Relaxed structures from a DFT study of these cases:
- a 2-atom Sn cluster on Si(111), with one H on each top Si atom
- a single Sn adatom on Si(111), with one H on each top Si atom
- a 3-atom Sn cluster on Si(111), with one H on each top Si atom
- a 4-atom Sn cluster on Si(111), with one H on each top Si atom
- a 5-atom Sn cluster on Si(111), with one H on each top Si atom
- a 6-atom Sn cluster on Si(111), with one H on each top Si atom

They can include metastable forms and reference structures, such as a clean host or a free molecule. Learned potentials proposed many of the starting structures, and made any amorphous part.

A slab (H18Si54Sn4), relaxed in r2SCAN+rVV10 with the first 27 atoms held:
76
Lattice="11.531 0 0 -5.7655 9.9861 0 0 0 28.5" pbc="T T F"
H 1.922 1.11 2
H 5.766 1.11 2
H 9.609 1.11 2
H 0 4.438 2
H 3.844 4.438 2
H 7.687 4.438 2
H -1.922 7.767 2
H 1.922 7.767 2
H 5.766 7.767 2
Si 1.922 1.11 3.496
Si 5.766 1.11 3.496
Si 9.609 1.11 3.496
Si 0 4.438 3.496
Si 3.844 4.438 3.496
Si 7.687 4.438 3.496
Si -1.922 7.767 3.496
Si 1.922 7.767 3.496
Si 5.766 7.767 3.496
Si 0 0 4.28
Si 3.844 0 4.28
Si 7.687 0 4.28
Si -1.922 3.329 4.28
Si 1.922 3.329 4.28
Si 5.766 3.329 4.28
Si -3.844 6.657 4.28
Si 0 6.657 4.28
Si 3.844 6.657 4.28
Si -1.921 3.327 6.628
Si 1.922 3.33 6.626
Si 5.766 3.326 6.627
Si -3.842 6.658 6.627
Si 0.004 6.657 6.624
Si 3.842 6.656 6.625
Si -5.764 9.985 6.627
Si -1.921 9.985 6.627
Si 1.923 9.983 6.626
Si 0.003 2.219 7.41
Si 3.843 2.219 7.409
Si 7.689 2.216 7.412
Si -1.917 5.548 7.405
Si 1.923 5.546 7.417
Si 5.765 5.547 7.406
Si -3.842 8.876 7.414
Si 0.001 8.874 7.408
Si 3.846 8.873 7.409
Si 0.006 2.219 9.758
Si 3.841 2.219 9.756
Si 7.688 2.202 9.765
Si 1.925 5.547 9.768
Si -1.905 5.555 9.754
Si 5.755 5.553 9.755
Si -3.841 8.876 9.765
Si 0.002 8.871 9.755
Si 3.846 8.869 9.757
Si 1.924 1.108 10.526
Si 5.755 1.102 10.513
Si 9.621 1.101 10.51
Si 0.004 4.434 10.528
Si 3.845 4.433 10.528
Si 7.693 4.441 10.456
Si -1.918 7.769 10.527
Si 1.924 7.767 10.526
Si 5.77 7.767 10.527
H 1.926 1.112 12.021
H 5.736 1.092 12.009
H 9.637 1.087 12.011
H -0.006 4.434 12.024
H 3.856 4.431 12.023
H 7.684 4.46 11.977
H -1.91 7.765 12.022
H 1.922 7.778 12.023
H 5.765 7.759 12.022
Sn 8.21 4.679 14.199
Sn 9.064 1.982 14.582
Sn 6.194 2.724 14.658
Sn 7.049 0.092 15.114

A slab (H18Si54Sn4), relaxed in r2SCAN+rVV10 with the first 27 atoms held:
76
Lattice="11.531 0 0 -5.7655 9.9861 0 0 0 28.5" pbc="T T F"
H 1.922 1.11 2
H 5.766 1.11 2
H 9.609 1.11 2
H 0 4.438 2
H 3.844 4.438 2
H 7.687 4.438 2
H -1.922 7.767 2
H 1.922 7.767 2
H 5.766 7.767 2
Si 1.922 1.11 3.496
Si 5.766 1.11 3.496
Si 9.609 1.11 3.496
Si 0 4.438 3.496
Si 3.844 4.438 3.496
Si 7.687 4.438 3.496
Si -1.922 7.767 3.496
Si 1.922 7.767 3.496
Si 5.766 7.767 3.496
Si 0 0 4.28
Si 3.844 0 4.28
Si 7.687 0 4.28
Si -1.922 3.329 4.28
Si 1.922 3.329 4.28
Si 5.766 3.329 4.28
Si -3.844 6.657 4.28
Si 0 6.657 4.28
Si 3.844 6.657 4.28
Si 0 -0.001 6.629
Si 3.843 0.002 6.632
Si 7.688 0 6.629
Si -1.922 3.329 6.628
Si 1.924 3.327 6.631
Si 5.763 3.327 6.632
Si 0 6.659 6.625
Si 3.845 6.657 6.63
Si 7.687 6.656 6.629
Si -0.002 2.22 7.407
Si 3.843 2.219 7.427
Si 7.687 2.219 7.409
Si -1.92 5.549 7.405
Si 1.92 5.548 7.404
Si 5.765 5.547 7.413
Si -3.844 8.875 7.408
Si -0.001 8.877 7.408
Si 3.844 8.876 7.412
Si -0.003 2.219 9.757
Si 3.84 2.216 9.789
Si 7.689 2.22 9.76
Si 5.769 5.547 9.767
Si -1.918 5.551 9.755
Si 1.917 5.551 9.755
Si -3.845 8.873 9.759
Si -0.001 8.876 9.759
Si 3.844 8.876 9.765
Si 1.909 1.102 10.523
Si 5.773 1.106 10.522
Si 9.608 1.111 10.519
Si 0 4.438 10.515
Si 3.837 4.447 10.515
Si 7.696 4.44 10.513
Si -1.923 7.768 10.518
Si 1.92 7.767 10.518
Si 5.766 7.766 10.523
H 1.881 1.087 12.017
H 5.8 1.085 12.02
H 9.609 1.116 12.015
H 0.002 4.439 12.012
H 7.714 4.443 12.008
H 3.819 4.484 12.016
H -1.923 7.766 12.014
H 1.917 7.762 12.014
H 5.769 7.766 12.019
Sn 4.03 2.556 14.292
Sn 6.277 4.187 14.809
Sn 4.285 3.571 16.924
Sn 6.55 5.165 17.443

A slab (H18Si54Sn4), relaxed in r2SCAN+rVV10 with the first 27 atoms held:
76
Lattice="11.531 0 0 -5.7655 9.9861 0 0 0 28.5" pbc="T T F"
H 1.922 1.11 2
H 5.766 1.11 2
H 9.609 1.11 2
H 0 4.438 2
H 3.844 4.438 2
H 7.687 4.438 2
H -1.922 7.767 2
H 1.922 7.767 2
H 5.766 7.767 2
Si 1.922 1.11 3.496
Si 5.766 1.11 3.496
Si 9.609 1.11 3.496
Si 0 4.438 3.496
Si 3.844 4.438 3.496
Si 7.687 4.438 3.496
Si -1.922 7.767 3.496
Si 1.922 7.767 3.496
Si 5.766 7.767 3.496
Si 0 0 4.28
Si 3.844 0 4.28
Si 7.687 0 4.28
Si -1.922 3.329 4.28
Si 1.922 3.329 4.28
Si 5.766 3.329 4.28
Si -3.844 6.657 4.28
Si 0 6.657 4.28
Si 3.844 6.657 4.28
Si 0.001 0 6.63
Si 3.842 0.001 6.631
Si 7.687 -0.001 6.627
Si -1.921 3.328 6.629
Si 1.922 3.328 6.63
Si 5.765 3.329 6.632
Si 0 6.66 6.624
Si 3.847 6.656 6.631
Si 7.685 6.657 6.631
Si 0 2.219 7.412
Si 3.843 2.22 7.417
Si 7.687 2.217 7.407
Si 1.92 5.55 7.402
Si 5.766 5.546 7.424
Si -1.919 5.55 7.401
Si -3.845 8.876 7.416
Si -0.001 8.877 7.408
Si 3.843 8.876 7.408
Si -1.916 5.552 9.748
Si 1.917 5.552 9.749
Si 0 2.219 9.765
Si 3.843 2.219 9.772
Si 7.688 2.215 9.758
Si 5.768 5.544 9.784
Si -3.845 8.876 9.771
Si -0.003 8.879 9.76
Si 3.84 8.877 9.759
Si 1.921 1.11 10.527
Si 5.767 1.109 10.524
Si 9.608 1.109 10.518
Si 0 4.441 10.513
Si 3.83 4.443 10.517
Si 7.705 4.434 10.507
Si -1.921 7.765 10.521
Si 1.918 7.767 10.515
Si 5.759 7.77 10.522
H 1.918 1.112 12.024
H 5.774 1.096 12.02
H 9.604 1.108 12.015
H -0.003 4.45 12.01
H 7.756 4.42 12.001
H 3.789 4.455 12.013
H -1.913 7.757 12.017
H 1.921 7.762 12.011
H 5.743 7.784 12.022
Sn 5.516 3.728 14.449
Sn 6.947 6.172 14.529
Sn 4.509 2.794 16.925
Sn 5.858 5.264 16.972

A slab (H18Si54Sn4), relaxed in r2SCAN+rVV10 with the first 27 atoms held:
76
Lattice="11.531 0 0 -5.7655 9.9861 0 0 0 28.5" pbc="T T F"
H 1.922 1.11 2
H 5.766 1.11 2
H 9.609 1.11 2
H 0 4.438 2
H 3.844 4.438 2
H 7.687 4.438 2
H -1.922 7.767 2
H 1.922 7.767 2
H 5.766 7.767 2
Si 1.922 1.11 3.496
Si 5.766 1.11 3.496
Si 9.609 1.11 3.496
Si 0 4.438 3.496
Si 3.844 4.438 3.496
Si 7.687 4.438 3.496
Si -1.922 7.767 3.496
Si 1.922 7.767 3.496
Si 5.766 7.767 3.496
Si 0 0 4.28
Si 3.844 0 4.28
Si 7.687 0 4.28
Si -1.922 3.329 4.28
Si 1.922 3.329 4.28
Si 5.766 3.329 4.28
Si -3.844 6.657 4.28
Si 0 6.657 4.28
Si 3.844 6.657 4.28
Si -0.001 0 6.63
Si 3.846 0.001 6.624
Si 7.688 0 6.628
Si -1.921 3.329 6.63
Si 1.92 3.329 6.629
Si 5.766 3.33 6.629
Si -0.001 6.659 6.627
Si 3.844 6.658 6.631
Si 7.684 6.655 6.63
Si 0 2.219 7.418
Si 3.844 2.219 7.407
Si 7.687 2.219 7.411
Si -1.921 5.55 7.412
Si 1.92 5.55 7.412
Si 5.762 5.547 7.425
Si -3.841 8.878 7.403
Si 0 8.879 7.41
Si 3.843 8.877 7.418
Si -3.843 8.879 9.75
Si -0.001 2.22 9.772
Si 3.844 2.215 9.756
Si 7.688 2.217 9.761
Si 5.765 5.548 9.787
Si -1.919 5.553 9.762
Si 1.917 5.552 9.762
Si -0.002 8.881 9.76
Si 3.846 8.877 9.774
Si 1.923 1.108 10.524
Si 5.766 1.113 10.525
Si 9.608 1.111 10.533
Si -0.001 4.441 10.528
Si 3.833 4.433 10.515
Si 7.697 4.436 10.519
Si -1.924 7.772 10.522
Si 1.917 7.77 10.525
Si 5.775 7.773 10.53
H 1.937 1.105 12.02
H 5.762 1.114 12.02
H 9.598 1.117 12.029
H 0 4.447 12.024
H 3.804 4.413 12.018
H 7.719 4.426 12.02
H -1.931 7.777 12.019
H 1.889 7.769 12.02
Sn 5.894 8.054 13.102
H 4.035 7.705 13.413
Sn 4.006 5.996 14.373
Sn 6.717 5.363 14.474
Sn -4.451 7.912 15.624

A slab (H18Si54Sn4), relaxed in PBEsol with the first 27 atoms held:
76
Lattice="11.531 0 0 -5.7655 9.9861 0 0 0 28.5" pbc="T T F"
H 1.922 1.11 2
H 5.766 1.11 2
H 9.609 1.11 2
H 0 4.438 2
H 3.844 4.438 2
H 7.687 4.438 2
H -1.922 7.767 2
H 1.922 7.767 2
H 5.766 7.767 2
Si 1.922 1.11 3.496
Si 5.766 1.11 3.496
Si 9.609 1.11 3.496
Si 0 4.438 3.496
Si 3.844 4.438 3.496
Si 7.687 4.438 3.496
Si -1.922 7.767 3.496
Si 1.922 7.767 3.496
Si 5.766 7.767 3.496
Si 0 0 4.28
Si 3.844 0 4.28
Si 7.687 0 4.28
Si -1.922 3.329 4.28
Si 1.922 3.329 4.28
Si 5.766 3.329 4.28
Si -3.844 6.657 4.28
Si 0 6.657 4.28
Si 3.844 6.657 4.28
Si -0.001 0.001 6.626
Si 3.843 0.002 6.626
Si 7.687 0 6.626
Si 1.921 3.332 6.625
Si 5.765 3.328 6.626
Si 9.608 3.328 6.626
Si -3.844 6.66 6.626
Si 0.002 6.66 6.625
Si 3.84 6.659 6.625
Si 0 2.221 7.408
Si 3.841 2.222 7.406
Si 7.686 2.218 7.411
Si 1.921 5.55 7.415
Si 5.763 5.549 7.403
Si -1.92 5.55 7.402
Si -3.845 8.879 7.409
Si -0.002 8.878 7.409
Si 3.843 8.877 7.409
Si -1.91 5.558 9.749
Si 0 2.223 9.755
Si 3.838 2.223 9.752
Si 7.684 2.207 9.762
Si 1.92 5.552 9.767
Si 5.751 5.557 9.752
Si -3.845 8.88 9.758
Si -0.003 8.88 9.757
Si 3.841 8.878 9.758
Si 1.919 1.113 10.516
Si 5.752 1.111 10.52
Si 9.615 1.11 10.517
Si -0.002 4.439 10.522
Si 3.841 4.437 10.522
Si 7.688 4.445 10.457
Si -1.925 7.773 10.52
Si 1.918 7.774 10.522
Si 5.764 7.773 10.518
H 1.92 1.116 12.022
H 5.747 1.118 12.034
H 9.623 1.111 12.037
H -0.022 4.437 12.03
H 3.859 4.43 12.03
H 7.677 4.455 12
H -1.925 7.759 12.027
H 1.915 7.787 12.03
H 5.763 7.763 12.024
Sn 8.211 4.553 14.185
Sn 9.095 1.863 14.515
Sn 6.221 2.573 14.634
Sn 1.353 9.958 15.172

A slab (H18Si54Sn4), relaxed in rev-vdW-DF2 with the first 27 atoms held:
76
Lattice="11.531 0 0 -5.7655 9.9861 0 0 0 28.5" pbc="T T F"
H 1.922 1.11 2
H 5.766 1.11 2
H 9.609 1.11 2
H 0 4.438 2
H 3.844 4.438 2
H 7.687 4.438 2
H -1.922 7.767 2
H 1.922 7.767 2
H 5.766 7.767 2
Si 1.922 1.11 3.496
Si 5.766 1.11 3.496
Si 9.609 1.11 3.496
Si 0 4.438 3.496
Si 3.844 4.438 3.496
Si 7.687 4.438 3.496
Si -1.922 7.767 3.496
Si 1.922 7.767 3.496
Si 5.766 7.767 3.496
Si 0 0 4.28
Si 3.844 0 4.28
Si 7.687 0 4.28
Si -1.922 3.329 4.28
Si 1.922 3.329 4.28
Si 5.766 3.329 4.28
Si -3.844 6.657 4.28
Si 0 6.657 4.28
Si 3.844 6.657 4.28
Si 0 0.001 6.638
Si 3.843 0.001 6.637
Si -1.922 3.328 6.638
Si 1.921 3.332 6.635
Si 5.765 3.328 6.637
Si -3.844 6.66 6.638
Si 0.003 6.658 6.635
Si 3.841 6.658 6.635
Si 1.922 9.985 6.636
Si 0.002 2.221 7.43
Si 3.841 2.221 7.428
Si 7.687 2.218 7.429
Si 1.922 5.549 7.437
Si 5.763 5.549 7.426
Si -1.919 5.55 7.425
Si -3.844 8.878 7.435
Si -0.001 8.876 7.428
Si 3.844 8.875 7.43
Si 0.003 2.223 9.787
Si 3.837 2.223 9.785
Si 7.685 2.206 9.79
Si -1.908 5.558 9.782
Si 1.922 5.551 9.799
Si 5.752 5.556 9.785
Si -3.844 8.879 9.795
Si -0.001 8.875 9.785
Si 3.843 8.873 9.788
Si 5.752 1.107 10.549
Si 9.617 1.107 10.547
Si 7.689 4.444 10.496
Si 1.921 1.112 10.565
Si 0.001 4.438 10.566
Si 3.842 4.437 10.567
Si -1.922 7.772 10.565
Si 1.92 7.772 10.565
Si 5.766 7.771 10.566
H 7.684 4.455 12.028
H 1.922 1.117 12.071
H 5.736 1.101 12.056
H 9.63 1.101 12.059
H -0.011 4.438 12.072
H 3.852 4.433 12.073
H -1.916 7.766 12.071
H 1.918 7.782 12.073
H 5.761 7.764 12.072
Sn 8.152 4.648 14.304
Sn 9.071 1.935 14.666
Sn 6.145 2.634 14.74
Sn 1.298 9.972 15.188

A slab (H18Si54Sn4), relaxed in PBEsol with the first 27 atoms held:
76
Lattice="11.531 0 0 -5.7655 9.9861 0 0 0 28.5" pbc="T T F"
H 1.922 1.11 2
H 5.766 1.11 2
H 9.609 1.11 2
H 0 4.438 2
H 3.844 4.438 2
H 7.687 4.438 2
H -1.922 7.767 2
H 1.922 7.767 2
H 5.766 7.767 2
Si 1.922 1.11 3.496
Si 5.766 1.11 3.496
Si 9.609 1.11 3.496
Si 0 4.438 3.496
Si 3.844 4.438 3.496
Si 7.687 4.438 3.496
Si -1.922 7.767 3.496
Si 1.922 7.767 3.496
Si 5.766 7.767 3.496
Si 0 0 4.28
Si 3.844 0 4.28
Si 7.687 0 4.28
Si -1.922 3.329 4.28
Si 1.922 3.329 4.28
Si 5.766 3.329 4.28
Si -3.844 6.657 4.28
Si 0 6.657 4.28
Si 3.844 6.657 4.28
Si 0.001 -0.001 6.626
Si 3.843 0 6.627
Si -1.921 3.328 6.625
Si 1.923 3.328 6.625
Si 5.766 3.329 6.627
Si 0.001 6.66 6.621
Si 3.847 6.655 6.626
Si 7.686 6.657 6.627
Si 1.922 9.985 6.624
Si 0.001 2.219 7.408
Si 3.845 2.219 7.413
Si 7.688 2.217 7.406
Si -1.919 5.55 7.4
Si 1.921 5.549 7.401
Si 5.767 5.546 7.42
Si -3.844 8.875 7.412
Si 0 8.877 7.408
Si 3.844 8.876 7.406
Si -1.917 5.55 9.743
Si 1.921 5.55 9.745
Si 0.002 2.218 9.756
Si 3.845 2.218 9.762
Si 7.689 2.216 9.752
Si 5.769 5.543 9.774
Si -3.843 8.875 9.763
Si -0.001 8.879 9.755
Si 3.843 8.875 9.754
Si 1.922 1.109 10.518
Si 5.768 1.11 10.52
Si 9.61 1.108 10.511
Si 0.001 4.44 10.506
Si 3.834 4.44 10.514
Si 7.704 4.434 10.507
Si -1.919 7.764 10.515
Si 1.92 7.766 10.509
Si 5.763 7.767 10.518
H 1.919 1.111 12.025
H 5.773 1.111 12.027
H 9.607 1.107 12.018
H 0 4.448 12.014
H 3.812 4.443 12.024
H 7.733 4.429 12.016
H -1.919 7.753 12.023
H 1.922 7.761 12.016
H 5.761 7.771 12.03
Sn 5.469 3.739 14.386
Sn 6.887 6.191 14.438
Sn 4.449 2.834 16.867
Sn 5.803 5.302 16.892

A slab (H18Si54Sn4), relaxed in rev-vdW-DF2 with the first 27 atoms held:
76
Lattice="11.531 0 0 -5.7655 9.9861 0 0 0 28.5" pbc="T T F"
H 1.922 1.11 2
H 5.766 1.11 2
H 9.609 1.11 2
H 0 4.438 2
H 3.844 4.438 2
H 7.687 4.438 2
H -1.922 7.767 2
H 1.922 7.767 2
H 5.766 7.767 2
Si 1.922 1.11 3.496
Si 5.766 1.11 3.496
Si 9.609 1.11 3.496
Si 0 4.438 3.496
Si 3.844 4.438 3.496
Si 7.687 4.438 3.496
Si -1.922 7.767 3.496
Si 1.922 7.767 3.496
Si 5.766 7.767 3.496
Si 0 0 4.28
Si 3.844 0 4.28
Si 7.687 0 4.28
Si -1.922 3.329 4.28
Si 1.922 3.329 4.28
Si 5.766 3.329 4.28
Si -3.844 6.657 4.28
Si 0 6.657 4.28
Si 3.844 6.657 4.28
Si 0.001 -0.001 6.637
Si 3.843 0 6.638
Si -1.921 3.328 6.636
Si 1.923 3.327 6.637
Si 5.766 3.329 6.638
Si 0.001 6.66 6.631
Si 3.847 6.656 6.637
Si 7.686 6.657 6.638
Si 1.922 9.985 6.634
Si 0.001 2.218 7.431
Si 3.844 2.218 7.435
Si 7.688 2.216 7.426
Si -1.918 5.55 7.42
Si 1.921 5.549 7.422
Si 5.767 5.546 7.44
Si -3.844 8.876 7.435
Si 0 8.877 7.428
Si 3.844 8.876 7.427
Si 0.002 2.218 9.791
Si 3.845 2.218 9.795
Si 7.689 2.214 9.783
Si 5.769 5.543 9.803
Si -1.915 5.551 9.773
Si 1.918 5.551 9.776
Si -3.843 8.875 9.796
Si -0.001 8.877 9.786
Si 3.841 8.876 9.785
Si 7.706 4.433 10.541
Si 1.923 1.109 10.564
Si 5.768 1.107 10.56
Si 9.61 1.108 10.556
Si 0.001 4.44 10.551
Si 3.833 4.441 10.55
Si -1.919 7.764 10.558
Si 1.92 7.766 10.553
Si 5.761 7.768 10.556
H 7.746 4.423 12.045
H 1.921 1.11 12.071
H 5.775 1.1 12.066
H 9.605 1.107 12.063
H 0 4.448 12.058
H 3.802 4.45 12.058
H -1.913 7.756 12.064
H 1.923 7.76 12.06
H 5.751 7.775 12.067
Sn 5.507 3.737 14.482
Sn 6.948 6.218 14.569
Sn 4.368 2.855 16.958
Sn 5.735 5.356 17.011

A slab (H18Si54Sn5, net moment 2 μB), relaxed in r2SCAN+rVV10 with the first 27 atoms held:
77
Lattice="11.531 0 0 -5.7655 9.9861 0 0 0 28.5" pbc="T T F"
H 1.922 1.11 2
H 5.766 1.11 2
H 9.609 1.11 2
H 0 4.438 2
H 3.844 4.438 2
H 7.687 4.438 2
H -1.922 7.767 2
H 1.922 7.767 2
H 5.766 7.767 2
Si 1.922 1.11 3.496
Si 5.766 1.11 3.496
Si 9.609 1.11 3.496
Si 0 4.438 3.496
Si 3.844 4.438 3.496
Si 7.687 4.438 3.496
Si -1.922 7.767 3.496
Si 1.922 7.767 3.496
Si 5.766 7.767 3.496
Si 0 0 4.28
Si 3.844 0 4.28
Si 7.687 0 4.28
Si -1.922 3.329 4.28
Si 1.922 3.329 4.28
Si 5.766 3.329 4.28
Si -3.844 6.657 4.28
Si 0 6.657 4.28
Si 3.844 6.657 4.28
Si 3.839 0.002 6.634
Si 7.685 0.002 6.632
Si 11.528 0.001 6.634
Si 1.918 3.332 6.633
Si 5.763 3.33 6.632
Si 9.605 3.332 6.631
Si -0.004 6.657 6.632
Si 3.841 6.659 6.634
Si 7.685 6.66 6.634
Si -0.009 2.224 7.422
Si 3.837 2.224 7.426
Si 7.683 2.224 7.425
Si 5.761 5.55 7.426
Si -1.928 5.55 7.428
Si 1.916 5.551 7.429
Si -3.85 8.879 7.431
Si -0.005 8.877 7.419
Si 3.838 8.88 7.428
Si -0.014 2.227 9.774
Si 3.832 2.228 9.781
Si 7.685 2.227 9.781
Si -1.93 5.549 9.785
Si 5.759 5.55 9.781
Si 1.912 5.553 9.785
Si -3.853 8.882 9.788
Si -0.004 8.875 9.771
Si 3.834 8.882 9.784
Si 1.904 1.121 10.536
Si 5.756 1.112 10.518
Si -1.927 7.773 10.541
Si 5.752 7.769 10.546
Si 9.6 1.115 10.555
Si -0.01 4.443 10.555
Si 3.833 4.448 10.551
Si 7.676 4.444 10.558
Si 1.912 7.773 10.555
H 1.883 1.138 12.034
H 5.767 1.098 12.027
H -1.91 7.772 12.046
H 5.747 7.767 12.047
H 9.601 1.119 12.051
H -0.011 4.439 12.051
H 3.832 4.448 12.052
H 7.671 4.445 12.054
H 1.901 7.78 12.052
Sn 5.347 0.842 14.55
Sn 2.381 0.998 14.837
Sn -1.982 8.361 14.809
Sn -4.851 8.547 14.803
Sn 3.979 3.341 14.971

A slab (H18Si54Sn5), relaxed in r2SCAN+rVV10 with the first 27 atoms held:
77
Lattice="11.531 0 0 -5.7655 9.9861 0 0 0 28.5" pbc="T T F"
H 1.922 1.11 2
H 5.766 1.11 2
H 9.609 1.11 2
H 0 4.438 2
H 3.844 4.438 2
H 7.687 4.438 2
H -1.922 7.767 2
H 1.922 7.767 2
H 5.766 7.767 2
Si 1.922 1.11 3.496
Si 5.766 1.11 3.496
Si 9.609 1.11 3.496
Si 0 4.438 3.496
Si 3.844 4.438 3.496
Si 7.687 4.438 3.496
Si -1.922 7.767 3.496
Si 1.922 7.767 3.496
Si 5.766 7.767 3.496
Si 0 0 4.28
Si 3.844 0 4.28
Si 7.687 0 4.28
Si -1.922 3.329 4.28
Si 1.922 3.329 4.28
Si 5.766 3.329 4.28
Si -3.844 6.657 4.28
Si 0 6.657 4.28
Si 3.844 6.657 4.28
Si -0.001 0.002 6.633
Si 7.685 0.005 6.631
Si 1.919 3.331 6.633
Si 5.764 3.332 6.633
Si 9.605 3.33 6.632
Si -0.004 6.658 6.633
Si 3.84 6.658 6.635
Si 7.682 6.659 6.635
Si -1.923 9.983 6.627
Si -0.006 2.223 7.424
Si 3.84 2.216 7.412
Si 7.682 2.224 7.431
Si -1.929 5.549 7.426
Si 1.915 5.552 7.429
Si 5.758 5.55 7.436
Si -3.845 8.88 7.428
Si -0.001 8.88 7.42
Si 3.838 8.881 7.422
Si -0.011 2.226 9.779
Si 3.836 2.215 9.76
Si 7.678 2.227 9.788
Si 5.75 5.55 9.796
Si -1.932 5.552 9.779
Si 1.912 5.551 9.786
Si -3.843 8.882 9.784
Si -0.004 8.882 9.771
Si 3.836 8.886 9.775
Si 1.91 1.121 10.54
Si 5.752 1.113 10.546
Si 3.824 4.423 10.539
Si -1.92 7.771 10.544
Si 1.915 7.776 10.544
Si 5.757 7.78 10.533
Si 9.599 1.117 10.552
Si -0.013 4.445 10.552
Si 7.676 4.448 10.558
H 1.911 1.141 12.04
H 5.739 1.114 12.043
H 9.604 1.111 12.048
H -0.016 4.445 12.048
H 3.807 4.382 12.033
H -1.902 7.768 12.039
H 1.904 7.795 12.043
H 5.754 7.808 12.031
H 7.679 4.452 12.057
Sn 3.374 6.329 14.485
Sn -3.414 9.629 14.716
Sn 5.581 8.202 14.762
Sn 5.855 5.312 15.068
Sn -3.384 6.928 15.193

A slab (H18Si54Sn5, net moment 2 μB), relaxed in r2SCAN+rVV10 with the first 27 atoms held:
77
Lattice="11.531 0 0 -5.7655 9.9861 0 0 0 28.5" pbc="T T F"
H 1.922 1.11 2
H 5.766 1.11 2
H 9.609 1.11 2
H 0 4.438 2
H 3.844 4.438 2
H 7.687 4.438 2
H -1.922 7.767 2
H 1.922 7.767 2
H 5.766 7.767 2
Si 1.922 1.11 3.496
Si 5.766 1.11 3.496
Si 9.609 1.11 3.496
Si 0 4.438 3.496
Si 3.844 4.438 3.496
Si 7.687 4.438 3.496
Si -1.922 7.767 3.496
Si 1.922 7.767 3.496
Si 5.766 7.767 3.496
Si 0 0 4.28
Si 3.844 0 4.28
Si 7.687 0 4.28
Si -1.922 3.329 4.28
Si 1.922 3.329 4.28
Si 5.766 3.329 4.28
Si -3.844 6.657 4.28
Si 0 6.657 4.28
Si 3.844 6.657 4.28
Si -0.001 0 6.631
Si 3.842 0 6.631
Si 7.688 0.001 6.63
Si -1.924 3.33 6.628
Si 1.92 3.33 6.63
Si 5.765 3.328 6.63
Si -3.844 6.658 6.631
Si -0.001 6.655 6.63
Si 3.843 6.657 6.632
Si -0.004 2.221 7.409
Si 3.842 2.221 7.412
Si 7.687 2.22 7.412
Si -1.924 5.548 7.416
Si 1.921 5.548 7.416
Si 5.765 5.547 7.413
Si -3.845 8.876 7.417
Si 0 8.874 7.406
Si 3.842 8.877 7.415
Si -0.008 2.223 9.759
Si 3.838 2.223 9.765
Si 7.691 2.222 9.766
Si -1.923 5.545 9.771
Si 1.919 5.548 9.771
Si 5.765 5.545 9.766
Si -3.845 8.877 9.773
Si 0.003 8.871 9.756
Si 3.841 8.878 9.769
Si 1.912 1.116 10.511
Si 5.764 1.106 10.494
Si 9.609 1.109 10.531
Si -0.001 4.437 10.531
Si 3.842 4.441 10.527
Si 7.684 4.439 10.533
Si -1.918 7.767 10.518
Si 1.921 7.767 10.531
Si 5.761 7.764 10.522
H 1.894 1.132 12.01
H 5.776 1.092 12.004
H 9.612 1.112 12.027
H 0 4.432 12.027
H 3.844 4.439 12.028
H 7.68 4.439 12.03
H -1.9 7.765 12.023
H 1.912 7.773 12.028
H 5.758 7.76 12.023
Sn 5.369 0.849 14.515
Sn -4.834 8.584 14.747
Sn 2.407 1.018 14.809
Sn -1.968 8.378 14.787
Sn 4.011 3.344 14.965

A slab (H18Si54Sn5, net moment 2 μB), relaxed in r2SCAN+rVV10 with the first 27 atoms held:
77
Lattice="11.531 0 0 -5.7655 9.9861 0 0 0 28.5" pbc="T T F"
H 1.922 1.11 2
H 5.766 1.11 2
H 9.609 1.11 2
H 0 4.438 2
H 3.844 4.438 2
H 7.687 4.438 2
H -1.922 7.767 2
H 1.922 7.767 2
H 5.766 7.767 2
Si 1.922 1.11 3.496
Si 5.766 1.11 3.496
Si 9.609 1.11 3.496
Si 0 4.438 3.496
Si 3.844 4.438 3.496
Si 7.687 4.438 3.496
Si -1.922 7.767 3.496
Si 1.922 7.767 3.496
Si 5.766 7.767 3.496
Si 0 0 4.28
Si 3.844 0 4.28
Si 7.687 0 4.28
Si -1.922 3.329 4.28
Si 1.922 3.329 4.28
Si 5.766 3.329 4.28
Si -3.844 6.657 4.28
Si 0 6.657 4.28
Si 3.844 6.657 4.28
Si 0.001 -0.001 6.629
Si -1.921 3.328 6.629
Si 1.923 3.328 6.629
Si 5.766 3.328 6.627
Si -3.842 6.655 6.629
Si 0.001 6.656 6.63
Si 3.844 6.654 6.628
Si -1.918 9.985 6.626
Si 1.922 9.985 6.628
Si 0.002 2.219 7.413
Si 3.845 2.217 7.41
Si 7.687 2.219 7.41
Si -1.921 5.546 7.416
Si 1.922 5.547 7.416
Si 5.766 5.545 7.413
Si -3.84 8.876 7.406
Si 0.001 8.874 7.414
Si 3.843 8.874 7.408
Si 0.006 2.218 9.765
Si 3.849 2.216 9.759
Si 7.684 2.219 9.761
Si -1.92 5.545 9.769
Si 1.921 5.544 9.769
Si 5.768 5.539 9.765
Si -3.834 8.875 9.754
Si 0.002 8.874 9.767
Si 3.845 8.867 9.758
Si 1.929 1.105 10.517
Si 5.767 1.106 10.528
Si 9.609 1.104 10.495
Si 0 4.434 10.533
Si 3.843 4.431 10.522
Si 7.691 4.435 10.531
Si -1.919 7.764 10.528
Si 1.923 7.765 10.528
Si 5.775 7.765 10.5
H 1.933 1.105 12.018
H 5.768 1.11 12.024
H 9.597 1.104 12.004
H 0.002 4.43 12.029
H 3.84 4.424 12.021
H 7.69 4.43 12.027
H -1.924 7.769 12.024
H 1.925 7.766 12.026
H 5.786 7.762 11.998
Sn 9.791 1.063 14.574
Sn 4.572 6.222 14.634
Sn 5.873 8.724 14.864
Sn 1.068 1.388 15.025
Sn 2.945 8.48 15.307
